Relaxed surfaces of InTi4N3 (P63/mmc)

Miller indices refer to the conventional cell with roughly a = 3.0 Å, c = 23.9 Å. A slab's termination, or an adsorbate's site, needn't be the most stable one. Unless it was free, the lattice is the bulk crystal's, which may come from another functional.

A (0001) slab with In beyond the crystal's formula (In3N6Ti8), relaxed in r2SCAN:
17
Lattice="3.0204 0 0 -1.5102 2.6158 0 0 0 38.6094" pbc="T T F"
In 1.51 0.872 7.296
Ti 0 0 9.756
N 0 1.744 10.88
Ti 1.51 0.872 12.08
N 0 0 13.325
Ti 0 1.744 14.576
N 1.51 0.872 15.781
Ti 0 0 16.893
In 0 1.744 19.305
Ti 0 0 21.717
N 1.51 0.872 22.828
Ti 0 1.744 24.033
N 0 0 25.285
Ti 1.51 0.872 26.53
N 0 1.744 27.73
Ti 0 0 28.853
In 1.51 0.872 31.314
